Relaxed structures from a DFT study of interstitial H next to interstitial O in ZrO2 (P21/c)

They can include metastable forms and reference structures, such as a clean host or a free molecule. Learned potentials proposed many of the starting structures, and made any amorphous part.

A periodic cell (HO97Zr48, charge +1), relaxed in r2SCAN:
146
Lattice="-4.2817 -10.4501 -5.2588 4.2817 -10.4501 5.2588 -11.1779 5.2251 5.2588" pbc="T T T"
Zr -3.383 -10.243 -3.726
O -4.954 -9.111 -2.748
O -4.485 -11.797 -2.502
O -4.481 -6.575 -2.512
O -2.62 -14.782 -1.83
O -7.79 -9.57 -1.806
O -2.631 -9.569 -1.813
O -2.638 -4.363 -1.806
Zr -6.052 -10.655 -1.525
Zr -6.061 -5.448 -1.522
Zr -3.817 -13.279 -1.101
Zr -3.815 -8.053 -1.099
Zr -8.998 -8.047 -1.107
O -2.074 -17.422 -0.834
O -7.239 -12.182 -0.825
O -2.095 -12.181 -0.792
O -7.259 -6.963 -0.823
O -2.081 -6.971 -0.822
O -12.64 -6.562 -0.488
O -0.232 -19.639 -0.117
O -5.416 -14.419 -0.115
O -0.242 -14.413 -0.102
O -10.57 -9.177 -0.102
O -5.396 -9.175 -0.113
O -0.243 -9.178 -0.113
O -10.528 -3.953 -0.126
O -5.405 -3.959 -0.108
O -0.234 -3.954 -0.127
O -4.916 -11.708 0.121
O -10.118 -6.499 0.093
O -4.924 -6.493 0.114
O -3.072 -13.927 0.816
O -8.243 -8.697 0.817
O -3.068 -8.702 0.831
O -13.351 -3.527 0.787
O -8.226 -3.465 0.832
O -3.083 -3.48 0.824
Zr -1.33 -18.079 1.1
Zr -6.49 -12.8 1.092
Zr -1.335 -12.84 1.11
Zr -6.498 -7.624 1.096
Zr -1.325 -7.618 1.094
Zr -11.645 -2.391 1.099
Zr -6.481 -2.39 1.108
Zr -1.349 -2.398 1.109
Zr -11.605 -7.623 1.181
Zr -4.224 -15.464 1.509
Zr 0.892 -15.462 1.536
Zr -9.407 -10.234 1.527
Zr -4.249 -10.221 1.537
Zr 0.902 -10.23 1.527
Zr -9.405 -5 1.521
Zr -4.257 -5.01 1.526
Zr 0.915 -4.987 1.501
Zr -4.238 0.21 1.537
O -2.505 -16.541 1.796
O -7.671 -11.305 1.807
O -2.523 -11.317 1.823
O -7.68 -6.093 1.804
O -2.51 -6.083 1.785
O -2.519 -0.867 1.814
O -7.652 -0.829 1.778
O -12.855 -6.145 1.88
O -5.829 -14.313 2.505
O -0.685 -14.334 2.522
O -10.975 -9.107 2.542
O -5.829 -9.1 2.517
O -0.678 -9.105 2.521
O -10.987 -3.89 2.505
O -5.831 -3.881 2.522
O -0.667 -3.884 2.504
O -5.826 1.336 2.516
O -5.343 -17.004 2.692
O -10.502 -11.788 2.747
O -5.349 -11.788 2.744
O -0.195 -11.798 2.742
O -5.352 -6.571 2.744
O -0.171 -6.569 2.713
O -10.512 -1.353 2.724
O -5.352 -1.345 2.743
O -10.494 -6.573 2.753
O -8.638 -14.78 3.347
O -3.519 -14.814 3.447
O -8.67 -4.367 3.445
O -8.652 -9.581 3.455
O -3.522 -9.601 3.486
O 1.641 -9.59 3.454
O -3.502 -4.37 3.456
O -8.752 0.742 3.495
O -7.845 3.179 3.575
Zr -6.87 -15.793 3.678
Zr -12.074 -10.668 3.74
Zr -6.917 -10.658 3.74
Zr -1.768 -10.671 3.727
Zr -1.75 -5.455 3.688
Zr -12.085 -5.444 3.749
Zr -6.937 -5.446 3.717
Zr -12.081 -0.225 3.727
Zr -6.944 -0.215 3.737
Zr 0.479 -8.048 4.141
Zr -9.848 -2.832 4.146
Zr -4.684 -2.827 4.145
Zr -9.858 2.381 4.141
Zr -9.832 -13.282 4.155
Zr -4.665 -13.259 4.157
Zr 0.454 -13.29 4.156
Zr -9.832 -8.065 4.176
Zr -4.679 -8.039 4.155
O -8.104 -12.194 4.436
O -2.936 -12.206 4.434
O 2.182 -12.201 4.437
O -8.102 -6.975 4.438
O -2.907 -7.021 4.385
O -8.096 -1.776 4.417
O -6.246 -9.175 5.151
O -1.118 -9.17 5.156
O -6.291 -3.944 5.151
O -0.605 -6.493 5.339
O -10.93 -11.729 5.376
O -5.781 -11.714 5.373
O -0.628 -11.708 5.372
O -10.936 -6.493 5.379
O -5.785 -6.47 5.372
O -10.929 -1.261 5.356
O -5.79 -1.26 5.37
O -10.98 3.943 5.387
O -9.051 1.746 6.023
O -9.092 -8.71 6.087
O 1.211 -8.705 6.072
O -9.108 -3.469 6.081
O -3.954 -3.469 6.056
O -3.956 -8.611 6.151
H -2.915 -5.051 6.239
Zr -2.145 -7.688 6.317
Zr -7.365 -7.619 6.36
Zr -7.387 -2.364 6.353
Zr -5.122 -10.232 6.793
O -3.227 -5.814 6.756
Zr -5.268 -4.947 6.761
O -8.555 -11.332 7.067
O -8.534 -6.085 7.065
O -8.537 -0.842 7.057
O -6.713 -9.084 7.773
O -6.737 -3.856 7.777
O -6.212 -6.538 8.002
Zr -7.82 -5.455 9.012

A periodic cell (HO97Zr48, charge -1), relaxed in r2SCAN:
146
Lattice="-4.2817 -10.4501 -5.2588 4.2817 -10.4501 5.2588 -11.1779 5.2251 5.2588" pbc="T T T"
Zr -3.389 -10.214 -3.722
O -4.982 -9.107 -2.733
O -4.486 -11.793 -2.505
O -4.484 -6.565 -2.516
O -2.622 -14.798 -1.822
O -7.868 -9.724 -1.81
O -2.632 -9.553 -1.831
O -2.609 -4.347 -1.816
Zr -6.071 -10.675 -1.518
Zr -6.128 -5.45 -1.491
Zr -8.959 -8.096 -1.169
Zr -3.817 -13.278 -1.108
Zr -3.856 -8.046 -1.096
O -7.104 -7.269 -1.097
O -2.087 -17.399 -0.805
O -7.243 -12.229 -0.829
O -2.099 -12.175 -0.818
O -12.387 -6.957 -0.81
O -2.087 -6.969 -0.815
O -0.242 -19.611 -0.093
O -5.402 -14.406 -0.126
O -0.216 -14.384 -0.141
O -10.567 -9.198 -0.129
O -5.388 -9.211 -0.105
O -0.223 -9.174 -0.137
O -10.531 -3.979 -0.139
O -0.233 -3.964 -0.108
O -5.334 -3.907 -0.14
O -4.928 -11.729 0.121
O -10.031 -6.533 0.111
O -4.853 -6.521 0.113
O -7.221 -5.499 0.411
O -8.215 -8.763 0.725
O -3.07 -13.926 0.79
O -3.049 -8.731 0.806
O -13.356 -3.493 0.806
O -3.043 -3.495 0.821
O -8.318 -3.322 0.897
H -6.848 -4.822 0.984
Zr -1.353 -18.039 1.134
Zr -6.503 -12.84 1.102
Zr -1.339 -12.838 1.102
Zr -11.639 -7.61 1.107
Zr -6.589 -7.551 1.052
Zr -1.333 -7.627 1.083
Zr -11.615 -2.416 1.103
Zr -1.33 -2.395 1.111
Zr -6.504 -2.337 1.102
Zr 0.899 -15.464 1.534
Zr -4.264 -15.431 1.507
Zr -9.413 -10.223 1.506
Zr -4.274 -10.212 1.519
Zr 0.908 -10.237 1.534
Zr -9.286 -5.094 1.532
Zr -4.24 -5.012 1.501
Zr 0.903 -5.013 1.524
Zr -4.245 0.209 1.507
O -2.524 -16.489 1.781
O -7.687 -11.322 1.811
O -2.535 -11.327 1.816
O -12.859 -6.105 1.805
O -2.516 -6.106 1.81
O -2.51 -0.867 1.793
O -7.654 -0.801 1.799
O -7.985 -6.609 2.299
O -5.852 -14.321 2.499
O -0.67 -14.331 2.502
O -10.973 -9.107 2.494
O -5.836 -9.072 2.502
O -0.664 -9.109 2.496
O -10.934 -3.915 2.486
O -5.889 -3.919 2.456
O -0.672 -3.889 2.516
O -5.834 1.349 2.488
O -5.346 -17.009 2.729
O -10.498 -11.791 2.747
O -0.202 -11.791 2.749
O -0.194 -6.571 2.74
O -5.394 -6.531 2.734
O -10.488 -1.361 2.74
O -5.368 -1.374 2.734
O -5.36 -11.778 2.751
O -10.573 -6.566 2.757
O -8.652 -14.798 3.445
O -3.518 -14.738 3.395
O -3.507 -9.561 3.438
O -8.637 -9.528 3.421
O -3.525 -4.361 3.431
O -8.595 -4.349 3.403
O -8.653 0.88 3.449
O 1.651 -9.554 3.467
Zr -6.912 -15.896 3.734
Zr -12.068 -10.659 3.733
Zr -1.775 -10.661 3.717
Zr -6.932 -10.649 3.727
Zr -12.094 -5.434 3.722
Zr -1.776 -5.445 3.722
Zr -12.074 -0.243 3.732
Zr -6.927 -0.217 3.735
Zr -6.946 -5.532 3.81
Zr 0.475 -13.286 4.143
Zr -4.705 -8.054 4.135
Zr -9.821 -2.862 4.121
Zr -4.703 -2.853 4.145
Zr -9.837 -13.276 4.166
Zr -4.705 -13.258 4.165
Zr -9.805 -8.021 4.154
Zr 0.467 -8.042 4.157
Zr -9.835 2.389 4.175
O -8.112 -12.178 4.441
O -2.964 -12.169 4.444
O -2.977 -6.951 4.431
O -8.106 -1.743 4.433
O 2.198 -12.18 4.476
O -8.224 -6.827 4.728
O -6.281 -9.159 5.142
O -1.117 -9.165 5.121
O -6.26 -3.969 5.153
O -10.94 -11.71 5.376
O -5.803 -11.688 5.369
O -0.631 -11.697 5.363
O -10.958 -6.481 5.391
O -5.789 -6.516 5.402
O -0.646 -6.484 5.359
O -10.922 -1.279 5.366
O -5.783 -1.281 5.373
O -10.933 3.961 5.389
O -9.061 -3.529 6.048
O -9.074 -8.755 6.08
O -3.949 -8.701 6.059
O 1.193 -8.682 6.106
O -3.946 -3.494 6.07
O -9.085 1.732 6.078
Zr -2.216 -7.612 6.344
Zr -7.378 -7.616 6.438
Zr -7.356 -2.399 6.361
Zr -5.13 -10.215 6.78
Zr -5.122 -5.002 6.8
O -8.541 -11.355 7.085
O -3.399 -6.102 7.072
O -8.548 -0.89 7.072
O -8.585 -6.132 7.193
O -6.691 -9.125 7.798
O -6.703 -3.88 7.784
O -6.221 -6.568 8.033
Zr -7.8 -5.439 9.032

A periodic cell (HO97Zr48, charge -3), relaxed in r2SCAN:
146
Lattice="-4.2817 -10.4501 -5.2588 4.2817 -10.4501 5.2588 -11.1779 5.2251 5.2588" pbc="T T T"
Zr -3.399 -10.2 -3.722
O -4.997 -9.105 -2.736
O -4.499 -11.791 -2.512
O -4.487 -6.555 -2.506
O -2.606 -14.788 -1.863
O -7.87 -9.737 -1.827
O -2.654 -9.564 -1.82
O -2.589 -4.319 -1.813
Zr -6.069 -10.676 -1.52
Zr -6.161 -5.441 -1.444
Zr -8.962 -8.121 -1.185
Zr -3.799 -13.276 -1.131
Zr -3.859 -8.041 -1.101
O -7.099 -7.287 -1.131
O -2.107 -17.38 -0.803
O -7.237 -12.22 -0.821
O -2.099 -12.16 -0.829
O -2.084 -6.971 -0.815
O -12.385 -6.937 -0.8
H -9.153 -4.876 -0.739
O -0.193 -14.364 -0.173
O -0.264 -19.608 -0.102
O -5.384 -14.4 -0.137
O -10.566 -9.231 -0.141
O -5.388 -9.215 -0.109
O -0.22 -9.175 -0.113
O -0.229 -3.957 -0.115
O -5.326 -3.9 -0.134
O -4.918 -11.731 0.12
O -10.068 -6.632 0.137
O -4.824 -6.532 0.118
O -7.178 -5.536 0.508
O -3.021 -13.965 0.703
O -8.201 -8.793 0.692
O -3.049 -8.741 0.81
O -3.042 -3.51 0.82
O -13.439 -3.427 0.854
O -8.384 -3.283 0.898
Zr -6.6 -7.52 1.025
Zr -1.355 -18.03 1.138
Zr -6.487 -12.841 1.104
Zr -1.331 -12.837 1.085
Zr -11.658 -7.603 1.126
Zr -1.341 -7.625 1.085
Zr -11.626 -2.407 1.141
Zr -6.524 -2.396 1.096
Zr -1.339 -2.399 1.105
Zr -9.041 -5.202 1.355
Zr -4.224 -15.42 1.493
Zr 0.906 -15.445 1.525
Zr -9.409 -10.223 1.496
Zr -4.282 -10.216 1.527
Zr 0.899 -10.236 1.54
Zr -4.293 -5.01 1.504
Zr 0.901 -5.022 1.508
Zr -4.259 0.195 1.496
O -2.526 -16.508 1.791
O -2.548 -11.351 1.824
O -7.697 -11.347 1.817
O -12.879 -6.095 1.801
O -2.532 -6.109 1.814
O -2.52 -0.878 1.795
O -7.653 -0.818 1.795
O -8.003 -6.751 2.362
O -5.823 -14.353 2.483
O -0.624 -14.313 2.482
O -10.97 -9.123 2.473
O -5.821 -9.078 2.509
O -0.667 -9.106 2.501
O -5.841 -3.88 2.515
O -0.665 -3.893 2.504
O -5.838 1.344 2.479
O -11.003 -3.87 2.551
O -5.305 -17.024 2.721
O -10.51 -11.795 2.746
O -5.381 -11.812 2.749
O -0.197 -6.569 2.735
O -5.387 -6.522 2.746
O -5.368 -1.369 2.73
O -0.209 -11.78 2.758
O -10.592 -6.575 2.755
O -10.469 -1.338 2.751
O -3.321 -14.576 3.244
O -8.564 -4.357 3.318
O -8.651 -14.78 3.448
O -3.504 -9.56 3.44
O -8.623 -9.509 3.393
O -3.504 -4.351 3.43
O -8.642 0.882 3.444
O 1.662 -9.531 3.451
Zr -12.059 -10.655 3.727
Zr -6.928 -10.663 3.732
Zr -1.804 -10.697 3.735
Zr -12.07 -5.409 3.703
Zr -1.78 -5.442 3.714
Zr -12.068 -0.237 3.735
Zr -6.93 -0.238 3.728
Zr -6.819 -15.852 3.79
Zr -6.938 -5.517 3.794
Zr 0.477 -13.286 4.14
Zr -4.709 -8.055 4.137
Zr -9.761 -7.988 4.117
Zr -9.819 -2.902 4.083
Zr -4.701 -2.854 4.146
Zr -4.741 -13.376 4.205
Zr -9.826 -13.271 4.176
Zr 0.459 -8.046 4.159
Zr -9.807 2.401 4.17
O -2.979 -6.942 4.443
O -8.101 -1.762 4.422
O -2.988 -12.175 4.467
O 2.181 -12.159 4.493
O -8.191 -12.084 4.475
O -8.232 -6.757 4.768
O -6.58 -14.249 5.111
O -1.12 -9.179 5.12
O -6.283 -9.143 5.137
O -6.248 -3.978 5.162
O -10.971 -11.689 5.381
O -5.82 -11.664 5.371
O -0.645 -11.717 5.372
O -10.958 -6.474 5.395
O -5.778 -6.515 5.407
O -0.644 -6.483 5.353
O -10.924 -1.285 5.365
O -5.78 -1.303 5.375
O -10.938 3.964 5.386
O -9.04 -3.573 6.008
O -9.053 -8.747 6.056
O -3.943 -8.7 6.06
O 1.192 -8.695 6.096
O -3.922 -3.509 6.066
O -9.088 1.72 6.065
Zr -7.37 -7.604 6.44
Zr -2.213 -7.596 6.355
Zr -7.357 -2.415 6.355
Zr -5.126 -10.223 6.771
Zr -5.095 -5.002 6.823
O -8.554 -11.316 7.114
O -3.376 -6.101 7.109
O -8.558 -0.913 7.064
O -8.603 -6.155 7.224
O -6.678 -9.115 7.794
O -6.707 -3.887 7.778
O -6.219 -6.559 8.034
Zr -7.797 -5.435 9.033
